Relaxed point defects in Ba2NiUO6 (Fm-3m)

Each is one defect in a periodic cell, named by the atoms that it adds and removes. Nearby atoms may have rearranged, and its site needn't be the most stable one. Unless it was free, the lattice is the bulk crystal's, which may come from another functional.

One interstitial O atom (Ba12Ni6O37U6, net moment 12 μB), relaxed in r2SCAN+U with the lattice free:
61
Lattice="4.203 -8.3748 -4.1706 -4.2368 -4.1885 -8.3729 4.2038 8.3742 -4.1685" pbc="T T T"
O 3.959 -4.199 -14.644
O 2.048 -8.395 -12.594
U 4.174 -4.19 -12.597
O 4.167 -2.09 -12.578
O 2.037 0.018 -12.611
O 2.082 -4.186 -12.471
O 0.005 -8.332 -10.471
Ba 2.082 -6.254 -10.489
O 4.281 -4.186 -10.521
Ba 2.079 -2.122 -10.497
Ba 6.269 -2.109 -10.481
O -0.017 -0.037 -10.485
O 4.113 -0.025 -10.454
O -0.054 -4.183 -10.445
Ba 2.037 1.917 -10.387
O -2.376 -4.188 -8.733
O 2.141 -4.191 -8.521
O 2.062 4.188 -8.51
Ni -0.042 -8.361 -8.379
O 4.212 -6.283 -8.381
O -0.036 -6.233 -8.353
Ni 4.196 -4.189 -8.39
O -0.03 -2.136 -8.358
O 4.197 -2.092 -8.369
Ni -0.041 -0.013 -8.377
U 4.166 -0.018 -8.364
O 6.233 -0.001 -8.423
Ni 8.248 -0.002 -8.403
O -0.035 2.086 -8.401
O 4.16 2.067 -8.376
O 2.082 -8.333 -8.346
U 0.051 -4.184 -8.347
O 2.073 -0.036 -8.317
O -1.913 -4.186 -7.37
Ba 2.098 -6.289 -6.277
O 0.346 -4.181 -6.29
O 4.136 -4.194 -6.269
Ba 2.109 -2.082 -6.259
Ba 6.282 -2.099 -6.272
O -0.054 0.019 -6.283
O 4.233 -0.004 -6.281
Ba 2.074 2.108 -6.299
Ba 6.276 2.088 -6.275
O 4.111 4.189 -6.293
Ba -2.157 -1.918 -6.209
O 4.135 -6.263 -4.175
Ni -0.002 -4.185 -4.23
U 4.189 -4.189 -4.186
O -0.032 -2.067 -4.209
O 4.202 -2.104 -4.195
U -0.018 0.018 -4.201
O 2.078 0 -4.206
Ni 4.197 0.002 -4.174
O 4.194 2.108 -4.207
O 2.095 4.172 -4.161
U 4.179 4.189 -4.209
O 4.127 6.258 -4.197
O 2.113 -4.173 -4.089
Ba 2.107 -2.115 -2.139
O -0.066 0.007 -2.143
Ba 2.113 2.124 -2.137

One interstitial Ag atom (AgBa16Ni8O48U8, net moment 17 μB), relaxed in r2SCAN+U with the lattice free:
81
Lattice="-8.4492 0.0198 8.3906 0.0032 8.4125 8.4137 0 8.3695 -8.3707" pbc="T T T"
O 0.001 6.296 -4.169
Ni -4.188 8.405 -4.18
O -2.074 8.396 -4.222
O 0.001 4.216 -2.083
Ba -2.023 6.326 -2.053
O -4.12 8.418 -2.109
Ba -2.122 10.473 -2.066
O -0.005 12.281 -2.085
Ni -4.188 4.199 0.027
O -2.074 4.156 0.017
O -4.119 6.27 0.036
Ni -8.406 8.395 0.017
O -6.306 8.392 0.015
Ni -0.001 8.422 0.044
O -4.192 10.565 0.044
O -2.075 12.63 0.019
U 0.003 12.582 0.046
U -4.15 8.446 0.068
O -2.03 8.435 0.056
O -0.007 14.689 0.061
Ba -2.111 2.099 2.091
O -4.238 4.199 2.11
Ba -6.307 6.34 2.07
Ba -2.123 6.312 2.094
O -8.447 8.373 2.1
Ba -6.299 10.464 2.086
Ba -2.105 10.496 2.117
O -4.21 12.607 2.132
Ba -2.101 14.705 2.126
O -4.192 8.419 2.186
O -0.005 6.295 3.896
Ni 0 4.104 4.095
O -8.441 10.47 4.134
O -4.239 2.118 4.187
O -6.327 4.193 4.185
U -4.251 4.189 4.181
O -2.158 4.195 4.186
O -4.28 6.291 4.219
U -8.443 8.402 4.185
O -6.363 8.41 4.193
Ni -4.252 8.428 4.202
U 0.003 8.423 4.203
O -4.21 10.51 4.226
O -6.286 12.594 4.215
U -4.19 12.582 4.204
O -2.113 12.578 4.202
O -4.153 14.682 4.22
O -2.074 8.398 4.25
Ag -8.424 14.461 6.082
Ba -6.307 2.078 6.331
O -4.279 4.224 6.283
Ba -6.434 6.309 6.301
O -8.436 8.427 6.286
O -4.317 8.444 6.348
O -0.008 8.427 6.312
Ba -6.344 10.522 6.294
Ba -2.101 10.503 6.327
O -4.155 12.594 6.305
Ba -2.688 6.375 6.367
Ba -5.727 14.783 6.406
O -8.448 2.108 8.358
U -8.443 4.193 8.394
O -6.363 4.2 8.402
Ni -4.252 4.211 8.42
O -8.435 6.294 8.425
O -4.319 6.355 8.433
O -2.217 8.425 8.419
O -4.258 10.54 8.443
O -6.37 12.639 8.404
O -6.355 8.462 8.453
U -4.295 8.471 8.463
O -8.434 10.544 8.499
O -8.441 4.135 10.462
Ba -6.343 6.302 10.513
O -4.258 8.446 10.533
O -8.434 8.514 10.535
Ba -6.368 10.548 10.54
O -8.444 12.636 10.52
O -6.371 8.411 12.631
O -8.443 10.525 12.637
Ni -8.445 12.619 12.613

One interstitial B atom (BBa16Ni8O48U8, net moment 19 μB), relaxed in r2SCAN+U with the lattice free:
81
Lattice="-8.3494 -0.0158 8.3682 0 8.3525 8.3524 -8.4426 0.1094 -8.4619" pbc="T T T"
O -6.319 0.105 -4.288
O -8.455 2.148 -4.256
O -12.695 0.097 -2.226
Ba -6.33 2.125 -2.206
O -8.559 4.318 -2.233
Ba -10.523 2.193 -2.136
O -6.078 4.628 -0.459
O -10.499 0.101 -0.162
U -12.62 0.086 -0.122
Ni -8.406 0.059 -0.067
O -2.128 0.153 -0.055
O -12.696 2.199 -0.094
O -8.222 2.181 -0.115
Ni -12.59 4.259 -0.09
U -8.412 4.301 -0.132
O -8.559 6.402 -0.15
O -4.42 2.055 -0.029
O -10.518 4.163 0.006
Ni -3.891 3.789 0.38
O -8.496 0.081 2.016
Ba -14.64 2.17 1.999
Ba -10.555 2.203 1.966
O -12.696 4.262 1.969
O -8.222 4.284 1.987
Ba -10.523 6.304 1.976
Ba -6.33 6.375 2.043
O -8.455 8.425 2.02
Ba -6.383 2.091 2.078
O -4.42 4.198 2.114
Ba -1.974 1.968 2.201
O -2.128 4.224 4.015
Ni -12.585 0.048 4.12
U -8.456 0.085 4.084
O -6.362 0.105 4.064
O -8.496 2.153 4.088
Ni -8.406 4.236 4.11
U -12.62 4.29 4.083
O -10.499 4.33 4.067
O -8.326 6.332 4.132
O -12.695 6.394 4.072
O -10.474 8.38 4.141
U -8.392 8.414 4.107
Ni -4.175 -0.007 4.176
O -4.121 2.105 4.169
O -12.562 2.164 4.186
U -4.201 4.18 4.2
O -14.722 4.262 4.197
O -4.259 6.263 4.159
O -6.278 4.127 4.311
Ba -14.939 6.597 5.924
O -8.402 0.078 6.182
Ba -10.47 2.1 6.181
Ba -6.303 6.293 6.228
Ba -10.408 6.369 6.152
O -8.326 8.389 6.189
Ba -6.243 2.086 6.288
O -8.507 4.177 6.285
O -4.063 4.177 6.261
Ba -2.101 6.262 6.259
O -4.259 8.362 6.258
O -12.562 4.405 6.434
B -13.203 5.051 7.47
O -12.562 6.087 8.116
O -6.263 4.296 8.225
O -8.507 6.236 8.344
O -4.063 6.26 8.344
O -14.722 8.324 8.259
U -4.201 8.321 8.341
Ni -8.351 -0.013 8.359
O -8.199 2.089 8.37
U -8.323 4.159 8.362
O -6.278 8.21 8.394
O -10.397 3.941 8.58
O -8.199 4.151 10.432
Ba -6.243 6.233 10.436
Ba -10.47 6.34 10.421
O -12.562 8.335 10.357
O -4.121 8.352 10.416
O -8.402 6.339 12.443
Ni -8.351 4.162 12.534
O -10.516 8.367 12.507

One interstitial Fe atom (Ba16FeNi8O48U8, net moment 14 μB), relaxed in r2SCAN+U with the lattice free:
81
Lattice="-8.4787 0.0108 8.3774 0 8.3882 8.3882 0 8.3666 -8.3666" pbc="T T T"
O -2.078 8.403 -4.216
Ba -2.007 6.282 -2.095
O -4.133 8.404 -2.069
Ba -2.11 10.504 -2.083
Ni -4.221 4.173 0.014
O -2.078 4.161 0.026
O -4.133 6.308 0.026
O -6.264 8.384 0.007
U -4.179 8.417 0.04
O -2.117 8.41 0.033
O -4.22 10.484 0.021
Ni -4.255 12.55 0.025
O -2.144 12.588 -0.013
Ba -2.131 2.098 2.088
O -4.256 4.176 2.08
Ba -6.365 6.281 2.06
Ba -2.11 6.294 2.127
O -8.477 8.382 2.085
O -4.22 8.398 2.107
Ba -6.345 10.476 2.099
Ba -2.068 10.476 2.099
O -4.22 12.553 2.091
Ba -2.11 14.658 2.071
U -4.296 4.157 4.147
Ni -4.221 0.024 4.162
O -4.256 2.091 4.166
O -6.359 4.165 4.154
O -2.212 4.191 4.18
O -8.477 6.313 4.2
O -4.343 6.266 4.16
U -8.477 8.401 4.173
O -6.397 8.413 4.161
Ni -4.255 8.402 4.173
O -2.144 8.364 4.211
O -8.477 10.489 4.193
O -4.22 10.468 4.176
U -4.179 12.535 4.158
O -2.117 12.542 4.165
O -6.264 12.568 4.191
O -4.133 14.644 4.171
O -8.477 12.679 6.226
Ba -6.365 2.07 6.27
O -8.477 4.211 6.303
O -4.343 4.171 6.256
Ba -6.468 6.293 6.282
Ba -2.742 6.293 6.282
O -8.477 8.374 6.262
O -4.343 8.414 6.308
Ba -2.11 10.448 6.281
Ba -6.366 10.515 6.294
O -4.133 12.548 6.267
Ba -5.733 14.67 6.293
O -8.477 10.446 8.35
O -8.477 14.736 8.284
Ni -8.477 0.039 8.395
O -8.477 2.096 8.371
U -8.477 4.184 8.391
O -6.397 4.172 8.403
O -8.477 6.272 8.364
O -4.343 6.319 8.404
Ni -8.477 8.398 8.388
O -6.359 8.42 8.41
U -4.296 8.428 8.417
O -2.212 8.394 8.384
O -4.256 10.494 8.399
U -8.477 12.547 8.416
O -6.332 12.598 8.364
O -8.477 8.36 10.436
O -8.477 4.204 10.479
Ba -6.366 6.305 10.504
O -4.256 8.409 10.484
Ba -6.408 10.487 10.476
O -8.477 12.613 10.517
Ni -8.477 4.179 12.535
U -8.477 8.426 12.537
O -6.332 8.375 12.588
O -8.477 10.527 12.603
Ni -8.477 12.575 12.564
O -8.477 6.237 12.668
Fe -8.477 6.303 14.66
O -8.477 8.295 14.726

One interstitial Mg atom (Ba16MgNi8O48U8, net moment 16 μB), relaxed in r2SCAN+U with the lattice free:
81
Lattice="-8.4238 -0.0798 8.4609 -8.3395 8.38 0.005 -8.3377 -0.0033 -8.3744" pbc="T T T"
O -8.285 0.366 -6.267
Ba -10.406 2.167 -6.297
O -12.486 4.253 -6.294
Ba -14.487 6.269 -6.29
O -16.706 6.304 -4.342
O -10.437 -0.03 -4.161
U -8.367 -0.006 -4.161
O -12.502 2.116 -4.239
O -14.575 4.202 -4.21
U -12.491 4.203 -4.204
O -10.416 4.213 -4.221
O -12.491 6.289 -4.185
O -14.629 8.35 -4.165
O -8.383 2.059 -4.03
Ba -14.551 2.157 -2.172
O -12.546 0.025 -2.07
O -4.129 0 -2.055
Ba -10.447 2.068 -2.07
Ba -6.251 2.078 -2.085
O -12.5 4.164 -2.118
O -8.376 4.212 -2.065
O -16.691 4.342 -2.086
Ba -18.846 6.238 -2.074
Ba -14.594 6.293 -2.079
Ba -10.382 6.3 -2.145
O -16.704 8.239 -2.071
Mg -16.539 0.25 -0.288
O -16.674 2.165 -0.208
O -1.957 0.039 -0.067
O -8.258 6.27 -0.114
O -14.615 0.01 -0.007
U -12.548 -0.028 0.014
O -10.478 -0.046 0.024
Ni -8.36 -0.027 0.009
O -6.226 -0.025 0.013
O -12.536 2.056 0.034
O -8.367 2.062 -0.049
U -8.365 4.149 0.009
O -6.284 4.144 0.03
O -18.798 4.162 0.027
U -16.71 4.212 -0.001
O -14.628 4.222 -0.017
Ni -12.541 4.157 0.026
O -10.439 4.161 0.029
O -20.937 6.257 0.007
O -12.474 6.287 -0.001
U -12.468 8.354 0.021
O -4.129 2.046 0.06
O -16.722 6.273 0.135
Ni -9.142 7.378 1.148
O -8.386 0.037 2.089
Ba -10.503 2.064 2.14
Ba -6.265 2.067 2.08
O -16.729 4.037 2.096
O -12.629 4.117 2.126
O -8.377 4.121 2.081
Ba -18.82 6.239 2.132
Ba -14.632 6.227 2.14
O -20.925 8.291 2.114
O -12.479 8.309 2.086
Ba -14.621 2.078 2.174
Ba -10.773 5.974 2.378
O -6.289 0.001 4.137
O -16.728 6.256 4.143
Ni -12.58 -0.071 4.247
O -10.46 -0.045 4.204
U -8.371 -0.023 4.151
Ni -4.203 -0.036 4.207
O -8.355 2.069 4.241
Ni -8.383 4.183 4.19
O -12.612 1.952 4.251
Ni -16.759 4.11 4.257
O -14.75 4.084 4.287
U -12.642 4.071 4.301
O -10.476 4.1 4.27
O -12.618 6.244 4.301
O -16.677 8.29 6.208
Ba -10.527 2.086 6.275
Ba -14.649 6.181 6.303
O -12.62 4.051 6.419
Ni -12.582 4.121 8.438
